Relaxed point defects in SmPt2B2C (I4/mmm)

Each is one defect in a periodic cell, named by the atoms that it adds and removes. Nearby atoms may have rearranged, and its site needn't be the most stable one. Unless it was free, the lattice is the bulk crystal's, which may come from another functional.

One interstitial H atom (B4C2HPt4Sm2), relaxed in r2SCAN with the lattice free:
13
Lattice="3.8917 3.7732 0 -1.9517 1.8927 -5.4141 -7.807 7.5708 -10.8282" pbc="T T T"
Sm -9.674 9.508 -16.195
Pt -7.854 9.361 -13.617
Pt -5.902 11.245 -13.53
B -5.911 9.34 -12.314
Sm -4.084 7.569 -10.78
B -2.007 9.347 -9.309
Pt -1.999 7.459 -8.031
Pt -3.951 5.576 -7.944
B -0.055 7.454 -6.838
C -0.091 3.942 -5.366
H -0.052 5.054 -5.366
C -0.011 7.392 -5.366
B -0.056 3.662 -3.833
